Relaxed structures from a DFT study of the 180° domain wall on (010) in polar orthorhombic (Pca21) Hf0.875Ti0.125O2

They can include metastable forms and reference structures, such as a clean host or a free molecule. Learned potentials proposed many of the starting structures, and made any amorphous part.

The alloy with the wall at one place (63 Hf, 144 O and 9 Ti atoms), relaxed in r2SCAN+rVV10:
216
Lattice="5.0148 5.2116 0 -5.0148 5.2116 0 0.0207 0.0436 45.071" pbc="T T T"
O -1.275 1.599 0.11
O -1.292 6.844 0.061
O 1.374 3.722 0.167
O 1.384 8.875 0.271
Hf 2.631 5.239 1.208
Hf -2.496 5.251 1.202
Hf 0.142 2.495 1.265
Hf 0.157 7.626 1.309
O -0.727 5.85 2.235
O -3.21 6.987 2.234
O 1.818 6.944 2.308
O 4.383 5.819 2.361
O -0.837 3.298 2.832
O 1.681 4.349 2.797
O -0.808 8.547 2.796
O -3.357 4.394 2.878
Ti 0.042 10.192 3.845
Hf -2.525 2.716 3.935
Hf 2.524 2.691 3.859
Hf -0.025 4.987 3.88
O -1.235 1.359 4.865
O -3.764 6.229 4.856
O 1.254 6.33 4.865
O -1.272 6.54 4.854
O 3.817 3.977 5.145
O 1.276 3.714 5.214
O -1.278 3.982 5.28
O 1.262 8.958 5.269
Hf 0.046 2.331 6.186
Ti -2.51 5.296 6.192
Hf 2.553 5.297 6.165
Hf -0.003 7.569 6.179
O -3.128 6.999 7.119
O -0.737 5.8 7.166
O 4.324 5.829 7.2
O 1.795 7.018 7.21
O -3.111 4.471 7.781
O -0.605 3.189 7.905
O 1.86 4.422 7.866
O -0.649 8.439 7.876
Hf -2.43 2.688 8.829
Hf 2.554 2.674 8.834
Hf 0.056 4.979 8.829
Hf 0.055 10.186 8.848
O -1.195 1.315 9.828
O -3.693 6.34 9.809
O -1.184 6.537 9.835
O 1.325 6.338 9.886
O 1.328 3.726 10.222
O -1.18 3.933 10.219
O 1.334 8.948 10.187
O -1.185 9.124 10.22
Hf 0.052 2.369 11.194
Hf -2.439 5.297 11.189
Hf 2.58 5.278 11.199
Hf 0.068 7.582 11.186
O 4.426 5.786 12.129
O -0.623 5.83 12.175
O -3.151 7.033 12.18
O 1.931 7.082 12.278
O -0.704 3.19 12.897
O -3.101 4.403 12.891
O 1.838 4.425 12.87
O -0.657 8.422 12.872
Ti -2.439 2.71 13.814
Hf 0.067 10.168 13.843
Hf 2.562 2.692 13.868
Hf 0.036 4.96 13.873
O -1.255 1.361 14.756
O -3.725 6.337 14.826
O 1.288 6.339 14.816
O -1.206 6.525 14.872
O 1.309 3.736 15.217
O -1.204 3.919 15.229
O 1.346 8.908 15.153
O -1.183 9.153 15.213
Hf 0.014 2.371 16.164
Hf -2.465 5.286 16.179
Hf 2.537 5.32 16.164
Hf 0.083 7.587 16.179
O 4.355 5.844 17.14
O 1.901 7.087 17.128
O -3.156 7.048 17.151
O -0.599 5.794 17.261
O -3.2 4.445 17.843
O -0.682 8.45 17.846
O -0.611 3.257 17.887
O 1.787 4.483 17.877
Hf -2.463 2.712 18.84
Hf 2.522 2.705 18.841
Ti 0.055 4.948 18.793
Hf 0.026 10.186 18.846
O 1.229 6.31 19.743
O -1.239 1.329 19.799
O -3.736 6.353 19.848
O -1.244 6.544 19.803
O -1.185 3.975 20.14
O 1.283 3.747 20.205
O 1.298 8.945 20.195
O -1.221 9.144 20.193
Hf 2.502 5.295 21.141
Hf 0.002 7.563 21.144
Hf 0.023 2.381 21.162
Hf -2.45 5.299 21.161
O -0.644 5.808 22.126
O 4.349 5.826 22.119
O 1.821 7.035 22.119
O -3.137 7.087 22.254
O -0.723 3.231 22.816
O -3.212 4.436 22.826
O 1.872 4.415 22.86
O -0.747 8.397 22.861
Hf -2.513 2.694 23.818
Ti 2.555 2.725 23.78
Hf 0.031 4.95 23.813
Hf -0.005 10.185 23.824
O -3.772 6.32 24.812
O 1.232 6.335 24.778
O 3.759 6.541 24.783
O -1.292 6.584 24.802
O 1.313 3.663 25.092
O -1.214 3.949 25.189
O 3.775 3.939 25.181
O 1.264 8.938 25.17
Hf 0.022 2.376 26.147
Hf -2.515 5.311 26.128
Hf 2.491 5.294 26.117
Hf -0.025 7.608 26.173
O 1.779 7.034 27.105
O 4.205 5.88 27.183
O -3.267 6.979 27.207
O -0.737 5.844 27.277
O 1.696 4.377 27.731
O -0.699 3.21 27.833
O -3.279 4.409 27.76
O -0.75 8.438 27.849
Ti 0.118 4.94 28.679
Hf -2.525 2.697 28.782
Hf 0.069 10.269 28.774
Hf 2.505 2.671 28.869
O 1.107 6.257 29.695
O -1.279 4.327 29.916
O -3.868 6.375 29.906
O 3.651 4.287 30.037
O 1.203 3.7 30.059
O 1.2 8.874 30.085
O -1.451 1.623 30.166
O -1.455 6.894 30.326
Hf -2.604 5.294 31.214
Hf 2.276 5.326 31.173
Hf -0.219 2.873 31.265
Hf -0.253 8.163 31.365
O -4.407 4.736 32.23
O 0.552 4.735 32.18
O -1.864 3.592 32.27
O 3.101 3.596 32.474
O 3.243 6.212 32.788
O 0.77 7.234 32.806
O 0.781 2.097 32.852
O -1.849 6.202 32.895
Ti 2.387 2.596 33.847
Hf -0.097 0.376 33.897
Hf -0.051 5.569 33.885
Hf 2.454 7.853 33.907
O 1.245 3.97 34.789
O 1.158 9.203 34.85
O -1.308 4.248 34.874
O 3.679 4.366 35.022
O 1.189 1.41 35.23
O -1.307 1.669 35.218
O -1.349 6.907 35.162
O 1.218 6.567 35.272
Hf -0.011 2.99 36.173
Ti 2.432 5.242 36.225
Hf -2.574 5.268 36.193
Hf -0.126 8.215 36.208
O -1.816 3.54 37.216
O 3.095 3.554 37.204
O -4.32 4.706 37.235
O 0.704 4.75 37.15
O 3.091 6.097 37.77
O 0.621 2.118 37.894
O -1.856 6.146 37.857
O 0.582 7.365 37.916
Hf -0.07 5.572 38.844
Hf 2.396 7.888 38.833
Hf -0.095 0.373 38.85
Hf 2.426 2.659 38.871
O 3.677 4.225 39.839
O 1.161 4.011 39.856
O -1.346 4.231 39.863
O 1.161 9.223 39.925
O 1.143 1.391 40.25
O -1.362 1.629 40.165
O 1.156 6.598 40.231
O -1.344 6.821 40.23
Hf -0.085 2.953 41.219
Hf -2.583 5.263 41.21
Hf 2.447 5.261 41.19
Hf -0.079 8.151 41.251
O 3.167 3.529 42.193
O -1.814 3.571 42.267
O 0.739 4.662 42.253
O -4.344 4.71 42.383
O -1.802 6.157 42.826
O 3.262 6.159 42.825
O 0.637 2.132 42.905
O 0.701 7.324 42.892
Ti -0.179 0.381 43.779
Hf -0.132 5.498 43.835
Hf 2.445 2.654 43.861
Hf 2.462 7.871 43.938
O 3.871 4.298 44.833
O -1.186 4.18 44.995
O -3.804 6.263 45.001
O 1.302 6.285 45.057
